Relaxed structures from a DFT study of ZnF adsorbed on Rh(111)

They can include metastable forms and reference structures, such as a clean host or a free molecule. Learned potentials proposed many of the starting structures, and made any amorphous part.

A slab (FRh64Zn), relaxed in rev-vdW-DF2 with the first 32 atoms held:
66
Lattice="10.7803 0 0 -5.3901 9.336 0 0 0 22.5" pbc="T T F"
Rh 0 1.556 6
Rh 2.695 1.556 6
Rh 5.39 1.556 6
Rh 8.085 1.556 6
Rh -1.347 3.89 6
Rh 1.347 3.89 6
Rh 4.043 3.89 6
Rh 6.738 3.89 6
Rh -2.695 6.224 6
Rh 0 6.224 6
Rh 2.695 6.224 6
Rh 5.39 6.224 6
Rh -4.043 8.558 6
Rh -1.348 8.558 6
Rh 1.348 8.558 6
Rh 4.043 8.558 6
Rh 1.347 0.778 8.2
Rh 4.043 0.778 8.2
Rh 6.738 0.778 8.2
Rh 9.433 0.778 8.2
Rh 0 3.112 8.2
Rh 2.695 3.112 8.2
Rh 5.39 3.112 8.2
Rh 8.085 3.112 8.2
Rh -1.347 5.446 8.2
Rh 1.347 5.446 8.2
Rh 4.043 5.446 8.2
Rh 6.738 5.446 8.2
Rh -2.695 7.78 8.2
Rh 0 7.78 8.2
Rh 2.695 7.78 8.2
Rh 5.39 7.78 8.2
Rh 2.689 0.002 10.365
Rh 5.382 0.001 10.37
Rh 8.082 0.002 10.371
Rh 10.775 0.002 10.365
Rh 1.342 2.337 10.366
Rh 4.036 2.338 10.369
Rh 6.732 2.341 10.37
Rh 9.427 2.337 10.369
Rh -0.007 4.672 10.366
Rh 2.69 4.671 10.366
Rh 5.386 4.672 10.366
Rh 8.078 4.672 10.364
Rh -1.354 7.006 10.364
Rh 1.342 7.005 10.369
Rh 4.038 7.006 10.365
Rh 6.731 7.006 10.378
Rh -0.008 1.562 12.533
Rh 2.686 1.563 12.534
Rh 5.383 1.56 12.532
Rh 8.076 1.562 12.534
Rh -1.357 3.894 12.534
Rh 1.338 3.895 12.529
Rh 4.032 3.895 12.534
Rh 6.729 3.89 12.536
Rh -2.683 6.217 12.547
Rh -0.008 6.23 12.534
Rh 2.686 6.228 12.533
Rh 5.361 6.219 12.547
Rh -4.053 8.585 12.547
Rh -1.351 8.566 12.536
Rh 1.338 8.563 12.534
Rh 4.029 8.566 12.536
Zn -4.039 7 14.611
F 6.726 7.008 16.381

A slab (FRh64Zn), relaxed in rev-vdW-DF2 with the first 32 atoms held:
66
Lattice="10.7803 0 0 -5.3901 9.336 0 0 0 22.5" pbc="T T F"
Rh 0 1.556 6
Rh 2.695 1.556 6
Rh 5.39 1.556 6
Rh 8.085 1.556 6
Rh -1.347 3.89 6
Rh 1.347 3.89 6
Rh 4.043 3.89 6
Rh 6.738 3.89 6
Rh -2.695 6.224 6
Rh 0 6.224 6
Rh 2.695 6.224 6
Rh 5.39 6.224 6
Rh -4.043 8.558 6
Rh -1.348 8.558 6
Rh 1.348 8.558 6
Rh 4.043 8.558 6
Rh 1.347 0.778 8.2
Rh 4.043 0.778 8.2
Rh 6.738 0.778 8.2
Rh 9.433 0.778 8.2
Rh 0 3.112 8.2
Rh 2.695 3.112 8.2
Rh 5.39 3.112 8.2
Rh 8.085 3.112 8.2
Rh -1.347 5.446 8.2
Rh 1.347 5.446 8.2
Rh 4.043 5.446 8.2
Rh 6.738 5.446 8.2
Rh -2.695 7.78 8.2
Rh 0 7.78 8.2
Rh 2.695 7.78 8.2
Rh 5.39 7.78 8.2
Rh 2.69 0.001 10.371
Rh 5.384 0.002 10.363
Rh 8.08 0.002 10.369
Rh 10.776 0.002 10.364
Rh 1.344 2.335 10.368
Rh 4.035 2.336 10.369
Rh 6.732 2.337 10.369
Rh 9.428 2.337 10.368
Rh -0.006 4.673 10.369
Rh 2.69 4.671 10.365
Rh 5.385 4.673 10.369
Rh 8.08 4.672 10.363
Rh -1.355 7.006 10.369
Rh 1.34 7.005 10.369
Rh 4.04 7.004 10.368
Rh 6.734 7.006 10.371
Rh -0.009 1.563 12.532
Rh 2.686 1.564 12.542
Rh 5.384 1.562 12.532
Rh 8.078 1.56 12.532
Rh -1.355 3.893 12.532
Rh 1.34 3.895 12.531
Rh 4.032 3.896 12.532
Rh 6.729 3.892 12.532
Rh -2.702 6.205 12.542
Rh -0.007 6.229 12.542
Rh 2.687 6.228 12.531
Rh 5.379 6.228 12.543
Rh -4.073 8.575 12.545
Rh -1.335 8.573 12.543
Rh 1.341 8.563 12.532
Rh 4.032 8.562 12.532
Zn -2.705 7.786 14.607
F -2.699 7.781 16.376

A slab (FRh64Zn), relaxed in rev-vdW-DF2 with the first 32 atoms held:
66
Lattice="10.7803 0 0 -5.3901 9.336 0 0 0 22.5" pbc="T T F"
Rh 0 1.556 6
Rh 2.695 1.556 6
Rh 5.39 1.556 6
Rh 8.085 1.556 6
Rh -1.347 3.89 6
Rh 1.347 3.89 6
Rh 4.043 3.89 6
Rh 6.738 3.89 6
Rh -2.695 6.224 6
Rh 0 6.224 6
Rh 2.695 6.224 6
Rh 5.39 6.224 6
Rh -4.043 8.558 6
Rh -1.348 8.558 6
Rh 1.348 8.558 6
Rh 4.043 8.558 6
Rh 1.347 0.778 8.2
Rh 4.043 0.778 8.2
Rh 6.738 0.778 8.2
Rh 9.433 0.778 8.2
Rh 0 3.112 8.2
Rh 2.695 3.112 8.2
Rh 5.39 3.112 8.2
Rh 8.085 3.112 8.2
Rh -1.347 5.446 8.2
Rh 1.347 5.446 8.2
Rh 4.043 5.446 8.2
Rh 6.738 5.446 8.2
Rh -2.695 7.78 8.2
Rh 0 7.78 8.2
Rh 2.695 7.78 8.2
Rh 5.39 7.78 8.2
Rh 2.688 0.003 10.368
Rh 5.385 0.003 10.365
Rh 8.079 0.003 10.37
Rh 10.773 0.003 10.364
Rh 1.341 2.338 10.369
Rh 4.036 2.338 10.368
Rh 6.734 2.336 10.368
Rh 9.424 2.336 10.37
Rh -0.006 4.674 10.37
Rh 2.689 4.673 10.364
Rh 5.383 4.674 10.369
Rh 8.079 4.672 10.366
Rh -1.351 7.005 10.368
Rh 1.342 7.006 10.37
Rh 4.035 7.006 10.369
Rh 6.729 7.005 10.369
Rh -0.008 1.563 12.532
Rh 2.686 1.561 12.532
Rh 5.379 1.565 12.532
Rh 8.074 1.564 12.543
Rh -1.359 3.897 12.532
Rh 1.337 3.894 12.532
Rh 4.034 3.894 12.533
Rh 6.729 3.895 12.532
Rh -2.704 6.229 12.532
Rh -0.012 6.23 12.543
Rh 2.686 6.207 12.541
Rh 5.383 6.228 12.54
Rh -4.051 8.563 12.533
Rh -1.361 8.563 12.532
Rh 1.316 8.576 12.545
Rh 4.053 8.574 12.542
Zn 2.683 7.787 14.609
F 2.706 7.772 16.378
